Relaxed structures from a DFT study of interstitial C at the coincidence interface of RuAl(110) with Si-terminated 3C-SiC(111)

They can include metastable forms and reference structures, such as a clean host or a free molecule. Learned potentials proposed many of the starting structures, and made any amorphous part.

A periodic cell (Al64CRu64), relaxed in r2SCAN:
129
Lattice="11.9321 0 0 0 11.9321 0 0 0 11.9321" pbc="T T T"
Ru 0.011 0.004 0.01
Ru 2.962 0.004 0.01
Ru 5.956 0.004 0.009
Ru 8.949 0.004 0.008
Ru 0 3 -0.001
Ru 2.975 3 0.001
Ru 5.955 2.983 0
Ru 8.949 2.983 -0.001
Ru 0 8.94 -0.001
Ru 2.974 8.94 0
Ru 5.955 8.957 -0.001
Al 1.486 1.516 1.486
Al 4.46 1.501 1.487
Al 7.452 1.499 1.486
Al 10.446 1.501 1.486
Al 1.486 4.492 1.486
Al 4.48 4.494 1.487
Al 7.453 4.487 1.486
Al 10.425 4.493 1.486
Al 1.486 7.447 1.486
Al 4.48 7.447 1.487
Al 10.425 7.446 1.485
Al 7.453 7.453 1.486
Al 1.486 10.423 1.486
Al 4.459 10.439 1.487
Al 7.453 10.441 1.486
Al 10.445 10.439 1.485
Ru 0.01 0.004 2.962
Ru 2.962 0.004 2.963
Ru 5.957 0.003 2.964
Ru 8.949 0.004 2.964
Ru 2.973 3 2.973
Ru 5.956 2.983 2.974
Ru 8.95 2.983 2.973
Ru 11.931 3 2.972
Ru 2.978 5.97 2.981
Ru 5.966 5.97 3.007
Ru 8.94 5.97 3.006
Ru 11.925 5.97 2.979
Ru 2.973 8.94 2.974
Ru 11.93 8.94 2.972
Ru 5.956 8.956 2.974
Ru 8.95 8.956 2.973
Al 4.44 1.478 4.439
Al 10.465 1.478 4.44
Al 4.44 10.462 4.439
Al 10.465 10.462 4.44
Al 1.486 1.503 4.459
Al 7.452 1.48 4.451
Al 7.453 4.443 4.457
Al 1.486 4.492 4.48
Al 4.465 4.479 4.465
Al 10.439 4.479 4.465
Al 1.486 7.449 4.48
Al 4.465 7.461 4.465
Al 7.453 7.497 4.458
Al 10.44 7.461 4.465
Al 1.485 10.437 4.459
Al 7.453 10.46 4.45
Ru 5.944 0.003 5.942
Ru 8.961 0.004 5.943
Ru 5.92 2.936 5.92
Ru 8.985 2.936 5.92
Ru 5.92 9.005 5.92
Ru 8.985 9.004 5.92
Ru 0.009 0.004 5.956
Ru 2.963 0.004 5.955
Ru 2.975 2.983 5.955
Ru 11.93 2.984 5.956
Ru 3.004 5.97 5.966
Ru 6.023 5.97 6.022
Ru 8.881 5.97 6.023
Ru 11.9 5.97 5.966
Ru 2.974 8.957 5.955
Ru 11.93 8.956 5.956
Al 7.452 1.427 7.452
Al 1.487 1.5 7.452
Al 4.452 1.478 7.452
Al 10.454 1.479 7.452
Al 7.453 4.042 7.453
Al 4.458 4.445 7.452
Al 10.447 4.444 7.453
Al 1.487 4.485 7.452
C 7.453 5.97 7.452
Al 1.486 7.455 7.452
Al 4.458 7.495 7.452
Al 10.447 7.495 7.453
Al 7.453 7.898 7.453
Al 1.486 10.44 7.452
Al 4.451 10.461 7.453
Al 7.453 10.513 7.453
Al 10.454 10.462 7.453
Ru 0.01 0.004 8.95
Ru 2.964 0.004 8.949
Ru 2.975 2.983 8.949
Ru 11.931 2.983 8.95
Ru 3.006 5.97 8.939
Ru 6.024 5.97 8.882
Ru 8.882 5.97 8.882
Ru 11.901 5.97 8.939
Ru 2.975 8.956 8.949
Ru 11.93 8.957 8.95
Ru 5.944 0.004 8.962
Ru 8.961 0.005 8.962
Ru 5.92 2.936 8.985
Ru 8.985 2.935 8.985
Ru 5.92 9.004 8.985
Ru 8.985 9.004 8.985
Al 1.488 1.503 10.446
Al 7.452 4.443 10.447
Al 1.488 4.491 10.425
Al 4.466 4.479 10.439
Al 10.44 4.479 10.439
Al 1.487 7.448 10.425
Al 4.466 7.461 10.439
Al 7.452 7.496 10.447
Al 10.44 7.46 10.439
Al 1.487 10.437 10.445
Al 4.44 1.478 10.465
Al 7.452 1.48 10.454
Al 10.465 1.478 10.465
Al 4.44 10.462 10.465
Al 7.453 10.46 10.454
Al 10.465 10.462 10.465
Ru 2.98 5.97 11.925
Ru 5.966 5.97 11.899
Ru 8.939 5.97 11.898
Ru 11.927 5.97 11.924
Ru 8.949 8.956 11.931

A periodic cell (Al64CRu64), relaxed in r2SCAN:
129
Lattice="11.9321 0 0 0 11.9321 0 0 0 11.9321" pbc="T T T"
Ru 8.946 0.001 0.002
Ru 5.981 2.982 0.024
Ru 8.946 2.978 0.002
Ru 11.91 2.982 0.024
Ru 2.98 5.974 0.009
Ru 5.988 5.982 0.03
Ru 8.946 5.962 0.006
Ru 11.904 5.983 0.03
Ru 2.98 8.937 0.009
Ru 5.988 8.928 0.03
Ru 8.946 8.949 0.006
Ru 11.904 8.928 0.03
Ru 5.981 11.93 0.023
Ru 11.91 11.93 0.024
Al 1.499 1.489 1.494
Al 4.461 1.489 1.495
Al 7.465 1.489 1.506
Al 10.426 1.489 1.506
Al 1.486 4.475 1.497
Al 4.474 4.475 1.497
Al 7.461 4.47 1.503
Al 10.431 4.47 1.502
Al 1.492 7.455 1.506
Al 4.468 7.455 1.506
Al 7.475 7.455 1.515
Al 10.416 7.455 1.515
Al 1.486 10.437 1.497
Al 4.474 10.436 1.497
Al 7.461 10.441 1.503
Al 10.431 10.441 1.502
Ru 5.961 0.002 2.988
Ru 11.931 0.001 2.988
Ru 2.98 2.986 2.987
Ru 5.961 2.978 2.987
Ru 8.946 2.982 2.987
Ru 11.931 2.977 2.987
Ru 2.98 5.959 2.988
Ru 5.965 5.963 2.988
Ru 8.946 5.954 2.988
Ru 11.927 5.963 2.987
Ru 5.965 8.948 2.988
Ru 11.927 8.948 2.987
Ru 2.98 8.952 2.987
Ru 8.946 8.957 2.987
Ru 2.98 11.925 2.988
Ru 8.946 11.929 2.988
Al 1.499 1.49 4.48
Al 4.461 1.49 4.481
Al 7.465 1.49 4.47
Al 10.427 1.49 4.47
Al 1.486 4.475 4.478
Al 4.474 4.475 4.478
Al 7.461 4.47 4.473
Al 10.431 4.47 4.472
Al 1.492 7.456 4.469
Al 4.467 7.456 4.47
Al 7.476 7.456 4.46
Al 10.417 7.456 4.46
Al 1.486 10.436 4.478
Al 4.474 10.436 4.478
Al 7.462 10.441 4.473
Al 10.431 10.441 4.472
Ru 5.988 5.983 5.945
Ru 11.904 5.983 5.946
Ru 5.988 8.928 5.945
Ru 11.904 8.929 5.945
Ru 8.946 0.001 5.974
Ru 2.98 2.996 5.981
Ru 5.982 2.981 5.951
Ru 8.946 2.978 5.973
Ru 11.911 2.981 5.952
Ru 2.98 5.974 5.966
Ru 8.946 5.962 5.969
Ru 2.98 8.937 5.966
Ru 8.946 8.949 5.969
Ru 2.98 11.915 5.981
Ru 5.982 11.929 5.951
Ru 11.911 11.93 5.951
Al 1.427 1.489 7.402
Al 4.533 1.489 7.401
Al 1.417 4.525 7.391
Al 4.544 4.525 7.391
Al 1.468 7.456 7.44
Al 4.492 7.455 7.44
Al 1.417 10.386 7.391
Al 4.543 10.386 7.391
Al 7.452 1.49 7.473
Al 10.44 1.49 7.473
Al 7.454 4.475 7.461
Al 10.438 4.475 7.461
Al 7.465 7.456 7.466
Al 10.427 7.455 7.466
Al 7.454 10.436 7.461
Al 10.438 10.436 7.461
C 2.98 1.49 8.954
Ru 0.009 2.996 8.953
Ru 5.951 2.997 8.954
Ru 8.946 2.986 8.954
Ru 2.98 3.273 8.953
Ru 2.979 5.987 8.953
Ru 5.966 5.976 8.954
Ru 8.946 5.959 8.953
Ru 11.926 5.976 8.953
Ru 2.981 8.924 8.954
Ru 5.966 8.935 8.954
Ru 11.926 8.935 8.954
Ru 8.946 8.952 8.954
Ru 2.98 11.638 8.955
Ru 0.009 11.915 8.953
Ru 5.951 11.915 8.954
Ru 8.946 11.925 8.954
Al 7.452 1.49 10.434
Al 10.44 1.489 10.434
Al 7.454 4.475 10.446
Al 10.438 4.475 10.446
Al 7.465 7.456 10.441
Al 10.427 7.455 10.441
Al 7.454 10.436 10.446
Al 10.438 10.437 10.446
Al 1.427 1.49 10.506
Al 4.532 1.49 10.506
Al 1.417 4.525 10.516
Al 4.542 4.525 10.516
Al 1.468 7.456 10.467
Al 4.491 7.455 10.467
Al 1.416 10.386 10.516
Al 4.543 10.386 10.516
Ru 2.98 2.997 11.926
Ru 2.98 11.915 11.926

A periodic cell (Al78C81Ru78Si80), relaxed in r2SCAN with the first 66 atoms held:
317
Lattice="-8.9482 8.4365 0 -5.9655 -12.6547 0 -0.5415 -0.1772 22.9711" pbc="T T T"
Si -8.289 -10.577 20.204
Si -5.266 -9.76 20.234
Si -10.53 -8.459 20.198
Si -4.512 -6.818 20.2
Si -12.781 -6.377 20.186
Si -9.772 -5.571 20.23
Si -6.78 -4.674 20.187
Si -14.988 -4.277 20.176
Si -3.815 -3.89 20.176
Si -11.979 -3.455 20.225
Si -9.026 -2.583 20.207
Si -6.049 -1.75 20.206
Si -3.044 -0.958 20.249
Si -11.249 -0.465 20.199
Si -8.294 0.38 20.213
Si -5.274 1.254 20.211
Si -10.504 2.497 20.154
Si -7.533 3.328 20.23
Si -9.776 5.386 20.202
Si -7.515 -7.658 20.253
C -7.003 -9.369 20.807
C -9.242 -7.257 20.842
C -3.278 -5.556 20.793
C -11.516 -5.171 20.834
C -8.513 -4.281 20.769
C -5.529 -3.414 20.829
C -2.553 -2.675 20.818
C -10.742 -2.168 20.755
C -12.961 -0.067 20.777
C -10.011 0.809 20.804
C -7.011 1.589 20.839
C -9.258 3.713 20.79
C -6.299 4.602 20.774
C -8.579 6.693 20.828
C -6.235 -6.356 20.936
C -13.73 -3.068 20.883
C -7.768 -1.312 20.882
C -4.812 -0.457 20.858
C -1.851 0.372 20.894
C -4.04 2.533 20.858
Ru -6.372 -0.106 22.499
Ru -6.388 -4.475 22.636
Ru -15.377 -4.432 22.608
Ru -3.488 -0.151 22.619
Ru -9.481 -8.559 22.699
Ru -6.478 -8.618 22.744
Ru -3.326 -4.41 22.695
Ru -9.369 -4.341 22.678
Ru -9.439 -0.077 22.74
Al -11.008 1.851 22.734
Al -10.937 -6.439 22.801
Ru -12.351 -4.352 22.76
Al -4.968 -2.362 22.795
Al -2.024 -2.256 22.817
Al -10.909 -2.214 22.808
Al -7.884 -2.237 22.832
Al -7.847 1.945 22.787
Ru -6.439 4.141 22.818
Al -7.944 6.161 22.79
Al -7.885 -10.7 22.891
Al -7.975 -6.51 22.857
Al -4.991 -6.472 22.894
Al -13.923 -2.303 22.874
Ru -12.575 -0.149 22.872
Al -4.851 2.02 22.853
Ru -9.382 3.953 22.886
Al -7.366 -4.174 1.826
Al -4.388 -4.194 1.834
Ru -5.879 -2.074 1.832
Al -4.42 0.029 1.846
Ru -8.898 2.191 1.817
Ru -8.886 6.333 1.831
Ru -5.903 -10.536 1.906
Al -10.321 -8.4 1.898
Al -7.412 -8.4 1.855
Ru -11.86 -6.292 1.891
Ru -8.896 -6.259 1.884
Ru -5.914 -6.292 1.926
Al -13.358 -4.193 1.895
Al -10.402 -4.16 1.906
Ru -8.867 -2.076 1.857
Ru -2.933 -2.053 1.859
Ru -11.869 -2.05 1.883
Al -10.328 0.029 1.901
Al -7.373 0.037 1.856
Al -1.398 0.01 1.883
Ru -11.865 2.116 1.899
Ru -5.878 2.137 1.851
Ru -2.894 2.107 1.901
Al -10.454 4.266 1.948
Al -4.473 -8.41 1.978
Al -7.351 4.26 1.98
Al -7.374 -10.522 4.025
Ru -8.862 -8.4 3.972
Ru -5.917 -8.405 4.006
Al -10.372 -6.282 3.996
Al -7.391 -6.278 4.001
Al -4.403 -6.291 4.029
Ru -14.845 -4.192 3.985
Ru -11.877 -4.179 3.99
Ru -8.872 -4.163 3.959
Ru -5.886 -4.169 3.953
Ru -2.941 -4.178 3.998
Al -13.352 -2.066 4.017
Al -10.378 -2.058 3.99
Al -7.379 -2.058 3.979
Al -4.398 -2.064 3.997
Al -1.424 -2.076 3.994
Ru -5.893 0.039 3.955
Ru -2.911 0.028 3.981
Ru -11.858 0.05 4.008
Ru -8.873 0.056 3.971
Al -4.406 2.145 3.994
Al -10.371 2.154 4.002
Al -7.405 2.154 3.976
Ru -8.902 4.256 3.99
Ru -5.882 4.257 3.983
Al -7.409 6.358 3.985
Al -10.367 -8.39 6.043
Al -10.369 -4.162 6.043
Al -7.382 -4.157 6.042
Al -7.41 4.259 6.045
Ru -5.877 -10.502 6.135
Al -7.364 -8.4 6.072
Al -4.408 -8.377 6.101
Ru -11.886 -6.272 6.084
Ru -8.862 -6.27 6.079
Ru -5.898 -6.277 6.13
Al -13.375 -4.17 6.093
Al -4.401 -4.17 6.103
Ru -5.886 -2.066 6.094
Ru -2.897 -2.068 6.14
Ru -11.867 -2.045 6.133
Ru -8.892 -2.048 6.085
Al -4.402 0.037 6.067
Al -1.413 0.037 6.1
Al -10.376 0.059 6.094
Al -7.385 0.054 6.073
Ru -2.91 2.134 6.093
Ru -11.857 2.174 6.146
Ru -8.9 2.169 6.124
Ru -5.909 2.155 6.08
Al -10.381 4.268 6.108
Ru -8.887 6.363 6.136
Ru -8.856 -8.39 8.097
Al -10.359 -6.245 8.113
Ru -8.883 -4.155 8.118
Ru -11.85 -4.145 8.15
Al -7.402 -2.046 8.135
Al -4.428 2.159 8.131
Ru -5.942 4.28 8.112
Al -7.368 -10.501 8.175
Ru -5.89 -8.344 8.227
Al -7.404 -6.278 8.248
Ru -14.851 -4.196 8.229
Ru -5.923 -4.2 8.178
Al -4.379 -2.094 8.225
Al -10.388 -2.012 8.226
Ru -5.864 0.047 8.169
Ru -2.918 0.026 8.23
Ru -11.877 0.121 8.236
Ru -8.886 0.079 8.184
Al -7.393 2.159 8.198
Ru -8.861 4.292 8.229
Al -4.415 -6.259 8.286
Ru -2.896 -4.161 8.266
Al -1.417 -2.063 8.326
Al -13.332 -2.032 8.273
Al -10.357 2.18 8.313
Al -7.396 6.414 8.266
Al -10.393 -8.2 9.957
Al -4.509 -4.181 10.149
Al -7.432 -8.413 10.156
Al -13.275 -4.065 10.177
Al -10.316 -4.051 10.175
Al -7.494 -4.147 10.171
Al -7.322 0.007 10.184
Al -10.398 0.111 10.225
Al -10.248 4.227 10.219
Al -7.346 4.332 10.193
Ru -5.922 -10.506 10.341
Al -4.432 -8.41 10.27
Ru -11.831 -6.22 10.335
Ru -9.012 -6.227 10.339
Ru -5.952 -2.082 10.253
Ru -8.855 -2.027 10.291
Al -4.41 -0.084 10.255
Al -1.475 0.044 10.252
Ru -2.956 2.185 10.334
Ru -11.817 -2.021 10.449
Ru -5.781 2.122 10.376
Ru -8.74 2.086 10.519
Ru -11.949 2.25 10.646
Ru -6.048 -6.254 10.79
Ru -8.821 6.55 10.767
Ru -2.893 -2.288 10.851
C -4.393 3.036 11.332
Si -12.721 -6.41 12.548
Si -10.402 2.394 12.523
Si -8.328 -10.564 12.639
Si -5.375 -9.784 12.574
Si -7.595 -7.596 12.642
Si -4.515 -6.836 12.602
Si -9.749 -5.54 12.557
Si -15.01 -4.214 12.622
Si -3.854 -3.795 12.645
Si -12.002 -3.309 12.609
Si -9.044 -2.554 12.62
Si -6.076 -1.68 12.575
Si -11.326 -0.599 12.627
Si -7.6 3.227 12.607
Si -6.789 -4.644 12.671
Si -3.12 -0.795 12.709
Si -8.341 0.457 12.655
Si -5.374 1.291 12.722
Si -9.806 5.424 12.658
Si -10.541 -8.543 12.847
C -3.281 -5.521 13.129
C -6.292 -6.367 13.199
C -11.506 -5.079 13.184
C -2.585 -2.539 13.214
C -8.514 6.698 13.171
C -7.082 -9.291 13.289
C -9.311 -7.235 13.31
C -8.527 -4.26 13.278
C -5.556 -3.387 13.291
C -13.757 -3.003 13.3
C -7.794 -1.268 13.274
C -4.843 -0.42 13.305
C -13.05 -0.087 13.265
C -1.822 0.397 13.301
C -10.083 0.729 13.301
C -9.311 3.745 13.284
C -6.335 4.547 13.265
C -10.736 -2.185 13.401
C -7.079 1.633 13.406
C -4.059 2.428 13.488
Si -3.3 -5.551 15.101
Si -11.519 -5.103 15.116
Si -8.538 6.694 15.13
Si -7.064 -9.309 15.175
Si -9.29 -7.22 15.201
Si -6.289 -6.381 15.152
Si -8.536 -4.258 15.163
Si -5.561 -3.407 15.167
Si -13.763 -2.998 15.17
Si -2.595 -2.562 15.161
Si -10.764 -2.167 15.226
Si -7.798 -1.291 15.168
Si -4.827 -0.437 15.197
Si -13.029 -0.068 15.154
Si -1.829 0.392 15.188
Si -10.049 0.765 15.173
Si -7.062 1.644 15.242
Si -9.302 3.741 15.161
Si -6.323 4.578 15.17
Si -4.069 2.478 15.305
C -5.037 -5.119 15.735
C -11.042 4.172 15.745
C -6.549 -11.006 15.8
C -5.802 -8.064 15.794
C -11.037 -6.796 15.775
C -8.022 -5.958 15.781
C -13.264 -4.704 15.758
C -10.269 -3.871 15.814
C -7.286 -2.995 15.793
C -4.312 -2.144 15.788
C -12.515 -1.747 15.809
C -1.327 -1.322 15.764
C -9.52 -0.9 15.828
C -6.548 -0.047 15.841
C -11.783 1.207 15.764
C -8.812 2.053 15.805
C -8.055 5.006 15.773
C -8.777 -8.897 15.855
C -3.553 0.775 15.862
C -5.815 2.91 15.854
Si -6.544 -11.005 17.687
Si -8.774 -8.89 17.729
Si -5.791 -8.071 17.698
Si -11.031 -6.797 17.677
Si -8.024 -5.962 17.689
Si -5.042 -5.124 17.651
Si -13.259 -4.697 17.663
Si -10.27 -3.861 17.702
Si -7.287 -2.998 17.681
Si -4.31 -2.159 17.688
Si -12.505 -1.743 17.693
Si -1.327 -1.329 17.682
Si -9.522 -0.892 17.695
Si -6.545 -0.041 17.715
Si -3.556 0.787 17.731
Si -11.771 1.204 17.663
Si -8.79 2.051 17.687
Si -5.805 2.918 17.717
Si -11.033 4.162 17.657
Si -8.046 4.999 17.678
C -8.275 -10.6 18.33
C -5.286 -9.772 18.321
C -10.517 -8.475 18.308
C -7.508 -7.634 18.345
C -4.549 -6.803 18.3
C -12.776 -6.384 18.291
C -9.767 -5.556 18.32
C -6.769 -4.7 18.288
C -15.004 -4.271 18.29
C -3.814 -3.855 18.276
C -12.016 -3.448 18.311
C -9.008 -2.588 18.313
C -6.037 -1.738 18.322
C -3.06 -0.912 18.345
C -11.255 -0.476 18.29
C -8.278 0.365 18.324
C -5.286 1.225 18.335
C -10.527 2.47 18.271
C -7.54 3.306 18.32
C -9.78 5.415 18.289

A periodic cell (Al78C81Ru78Si80), relaxed in r2SCAN with the first 66 atoms held:
317
Lattice="-8.9482 8.4365 0 -5.9655 -12.6547 0 -0.5415 -0.1772 22.9711" pbc="T T T"
Si -8.289 -10.577 20.204
Si -5.266 -9.76 20.234
Si -10.53 -8.459 20.198
Si -4.512 -6.818 20.2
Si -12.781 -6.377 20.186
Si -9.772 -5.571 20.23
Si -6.78 -4.674 20.187
Si -14.988 -4.277 20.176
Si -3.815 -3.89 20.176
Si -11.979 -3.455 20.225
Si -9.026 -2.583 20.207
Si -6.049 -1.75 20.206
Si -3.044 -0.958 20.249
Si -11.249 -0.465 20.199
Si -8.294 0.38 20.213
Si -5.274 1.254 20.211
Si -10.504 2.497 20.154
Si -7.533 3.328 20.23
Si -9.776 5.386 20.202
Si -7.515 -7.658 20.253
C -7.003 -9.369 20.807
C -9.242 -7.257 20.842
C -3.278 -5.556 20.793
C -11.516 -5.171 20.834
C -8.513 -4.281 20.769
C -5.529 -3.414 20.829
C -2.553 -2.675 20.818
C -10.742 -2.168 20.755
C -12.961 -0.067 20.777
C -10.011 0.809 20.804
C -7.011 1.589 20.839
C -9.258 3.713 20.79
C -6.299 4.602 20.774
C -8.579 6.693 20.828
C -6.235 -6.356 20.936
C -13.73 -3.068 20.883
C -7.768 -1.312 20.882
C -4.812 -0.457 20.858
C -1.851 0.372 20.894
C -4.04 2.533 20.858
Ru -6.372 -0.106 22.499
Ru -6.388 -4.475 22.636
Ru -15.377 -4.432 22.608
Ru -3.488 -0.151 22.619
Ru -9.481 -8.559 22.699
Ru -6.478 -8.618 22.744
Ru -3.326 -4.41 22.695
Ru -9.369 -4.341 22.678
Ru -9.439 -0.077 22.74
Al -11.008 1.851 22.734
Al -10.937 -6.439 22.801
Ru -12.351 -4.352 22.76
Al -4.968 -2.362 22.795
Al -2.024 -2.256 22.817
Al -10.909 -2.214 22.808
Al -7.884 -2.237 22.832
Al -7.847 1.945 22.787
Ru -6.439 4.141 22.818
Al -7.944 6.161 22.79
Al -7.885 -10.7 22.891
Al -7.975 -6.51 22.857
Al -4.991 -6.472 22.894
Al -13.923 -2.303 22.874
Ru -12.575 -0.149 22.872
Al -4.851 2.02 22.853
Ru -9.382 3.953 22.886
Al -7.372 -4.193 1.828
Al -4.392 -4.213 1.833
Ru -5.882 -2.097 1.835
Al -4.426 0.01 1.845
Ru -5.88 2.115 1.85
Ru -8.903 2.165 1.819
Ru -8.888 6.311 1.828
Ru -5.907 -10.556 1.904
Al -10.323 -8.422 1.9
Al -7.416 -8.418 1.857
Ru -11.861 -6.314 1.889
Ru -8.899 -6.28 1.885
Ru -5.919 -6.311 1.927
Al -13.361 -4.211 1.892
Al -10.403 -4.178 1.906
Ru -11.873 -2.067 1.883
Ru -8.87 -2.096 1.855
Ru -2.939 -2.074 1.858
Al -10.333 0.009 1.903
Al -7.377 0.018 1.856
Al -1.401 -0.008 1.881
Ru -11.87 2.092 1.899
Ru -2.897 2.087 1.901
Al -10.459 4.241 1.948
Al -4.48 -8.431 1.978
Al -7.356 4.234 1.98
Al -7.375 -10.563 4.025
Ru -8.866 -8.445 3.975
Ru -5.925 -8.441 4.009
Al -10.373 -6.325 3.996
Al -7.404 -6.317 4.006
Al -4.411 -6.33 4.03
Ru -14.851 -4.231 3.982
Ru -11.882 -4.214 3.985
Ru -8.878 -4.201 3.965
Ru -5.894 -4.206 3.957
Ru -2.954 -4.217 3.998
Al -13.366 -2.104 4.018
Al -10.383 -2.095 3.989
Al -7.39 -2.097 3.979
Al -4.406 -2.1 3.998
Al -1.444 -2.113 3.977
Ru -11.869 0.013 4.01
Ru -8.882 0.017 3.971
Ru -5.903 0.001 3.954
Ru -2.919 -0.007 3.977
Al -10.381 2.116 4.004
Al -7.419 2.115 3.967
Al -4.41 2.103 3.994
Ru -8.911 4.219 3.988
Ru -5.888 4.212 3.981
Al -7.409 6.319 3.979
Al -10.378 -8.455 6.048
Al -10.384 -4.223 6.044
Al -7.42 4.206 6.046
Ru -5.89 -10.559 6.149
Al -7.371 -8.459 6.081
Al -4.424 -8.436 6.109
Ru -11.886 -6.335 6.07
Ru -8.872 -6.337 6.092
Ru -5.91 -6.336 6.133
Al -13.375 -4.227 6.086
Al -7.398 -4.219 6.055
Al -4.418 -4.228 6.109
Ru -11.882 -2.099 6.125
Ru -8.904 -2.108 6.085
Ru -5.898 -2.127 6.095
Ru -2.909 -2.127 6.143
Al -10.389 0.002 6.096
Al -7.404 -0.012 6.068
Al -4.411 -0.023 6.062
Al -1.43 -0.014 6.093
Ru -11.875 2.117 6.148
Ru -8.908 2.108 6.123
Ru -5.93 2.09 6.066
Ru -2.913 2.075 6.098
Al -10.395 4.204 6.103
Ru -8.918 6.311 6.097
Ru -8.861 -8.462 8.111
Al -10.373 -6.359 8.121
Ru -8.916 -4.249 8.14
Al -7.416 -2.136 8.143
Ru -5.889 -0.055 8.147
Al -4.45 2.049 8.092
Ru -5.947 4.21 8.113
Al -7.381 -10.587 8.217
Ru -5.912 -8.423 8.249
Ru -14.864 -4.261 8.206
Ru -11.861 -4.252 8.162
Ru -5.942 -4.274 8.19
Al -4.407 -2.172 8.235
Al -10.424 -2.091 8.208
Ru -2.932 -0.082 8.223
Ru -8.899 -0.001 8.187
Ru -11.896 0.054 8.237
Al -7.403 2.078 8.202
Ru -8.88 4.21 8.213
Al -7.455 6.317 8.162
Al -7.41 -6.356 8.257
Al -4.439 -6.329 8.297
Ru -2.912 -4.228 8.258
Al -13.339 -2.108 8.281
Al -1.417 -2.144 8.322
Al -10.373 2.108 8.306
Al -10.36 -8.697 9.975
Al -7.463 -8.546 10.201
Al -7.53 -4.208 10.181
Al -4.502 -4.244 10.152
Al -13.292 -4.129 10.18
Al -10.353 -4.149 10.191
Al -7.334 -0.053 10.19
Al -1.436 -0.053 10.236
Al -10.416 0.05 10.225
Al -10.266 4.173 10.214
Al -7.364 4.172 10.18
Al -4.451 -8.474 10.278
Ru -11.916 -6.358 10.27
Ru -5.975 -2.164 10.276
Ru -8.9 -2.099 10.262
Al -4.456 -0.165 10.271
Ru -5.818 1.991 10.293
Ru -2.945 1.977 10.277
Ru -5.909 -10.596 10.389
Ru -9.089 -6.394 10.395
Ru -11.813 -2.089 10.454
Ru -8.795 2.025 10.517
Ru -11.968 2.17 10.627
Ru -8.816 6.401 10.648
Ru -6.085 -6.28 10.759
Ru -2.897 -2.313 10.835
C -10.611 -7.284 11.305
Si -10.399 2.416 12.526
Si -8.301 -10.509 12.565
Si -5.358 -9.766 12.592
Si -4.52 -6.812 12.595
Si -12.712 -6.371 12.578
Si -14.995 -4.144 12.614
Si -3.84 -3.761 12.644
Si -11.986 -3.297 12.634
Si -9.025 -2.525 12.616
Si -6.058 -1.633 12.582
Si -11.313 -0.567 12.645
Si -5.353 1.357 12.598
Si -7.58 3.279 12.64
Si -9.784 5.462 12.639
Si -7.623 -7.549 12.67
Si -9.701 -5.524 12.658
Si -6.76 -4.608 12.674
Si -3.108 -0.754 12.684
Si -8.33 0.499 12.653
Si -10.564 -8.352 12.844
C -3.277 -5.496 13.119
C -6.281 -6.337 13.205
C -11.487 -5.055 13.224
C -2.568 -2.5 13.196
C -8.516 6.76 13.164
C -7.074 -9.257 13.274
C -8.493 -4.216 13.296
C -5.536 -3.347 13.293
C -13.733 -2.97 13.332
C -7.783 -1.231 13.267
C -4.828 -0.357 13.279
C -13.04 -0.06 13.268
C -1.82 0.451 13.278
C -10.073 0.756 13.312
C -4.069 2.577 13.299
C -9.308 3.778 13.281
C -6.369 4.605 13.337
C -10.719 -2.158 13.402
C -7.055 1.667 13.383
C -9.263 -7.161 13.476
Si -3.296 -5.529 15.099
Si -11.508 -5.077 15.143
Si -2.588 -2.534 15.149
Si -8.533 6.727 15.132
Si -7.06 -9.285 15.169
Si -6.287 -6.357 15.162
Si -8.518 -4.23 15.184
Si -5.55 -3.377 15.17
Si -13.752 -2.975 15.189
Si -10.752 -2.143 15.231
Si -7.787 -1.262 15.165
Si -4.82 -0.401 15.166
Si -13.021 -0.047 15.158
Si -1.824 0.424 15.167
Si -10.039 0.79 15.179
Si -7.046 1.671 15.219
Si -4.06 2.533 15.199
Si -9.297 3.768 15.16
Si -6.33 4.612 15.201
Si -9.273 -7.183 15.29
C -5.031 -5.094 15.735
C -11.04 4.197 15.739
C -6.544 -10.981 15.797
C -5.797 -8.044 15.793
C -11.037 -6.767 15.818
C -8.001 -5.918 15.829
C -13.256 -4.68 15.775
C -10.255 -3.844 15.828
C -7.273 -2.963 15.799
C -4.303 -2.11 15.777
C -12.503 -1.723 15.818
C -1.326 -1.291 15.756
C -9.509 -0.876 15.831
C -6.538 -0.019 15.831
C -3.554 0.829 15.809
C -11.777 1.23 15.765
C -8.799 2.078 15.799
C -5.798 2.933 15.83
C -8.063 5.037 15.791
C -8.77 -8.884 15.859
Si -6.543 -10.991 17.685
Si -8.772 -8.886 17.729
Si -5.788 -8.058 17.698
Si -11.033 -6.78 17.698
Si -8.011 -5.94 17.713
Si -5.037 -5.108 17.652
Si -13.257 -4.683 17.672
Si -10.263 -3.844 17.71
Si -7.279 -2.979 17.686
Si -4.305 -2.138 17.68
Si -12.499 -1.728 17.698
Si -1.328 -1.311 17.677
Si -9.515 -0.877 17.697
Si -6.539 -0.024 17.707
Si -3.556 0.816 17.7
Si -11.766 1.219 17.663
Si -8.781 2.067 17.681
Si -5.792 2.93 17.701
Si -11.031 4.178 17.654
Si -8.05 5.017 17.686
C -8.272 -10.591 18.33
C -5.282 -9.761 18.322
C -10.513 -8.465 18.312
C -7.505 -7.625 18.348
C -4.546 -6.79 18.3
C -12.779 -6.37 18.304
C -9.762 -5.54 18.332
C -6.759 -4.68 18.299
C -15.003 -4.258 18.291
C -3.81 -3.838 18.274
C -12.011 -3.435 18.316
C -9.001 -2.572 18.318
C -6.03 -1.72 18.321
C -3.061 -0.888 18.332
C -11.249 -0.462 18.293
C -8.272 0.38 18.323
C -5.281 1.239 18.328
C -10.522 2.484 18.269
C -7.531 3.319 18.314
C -9.783 5.432 18.292
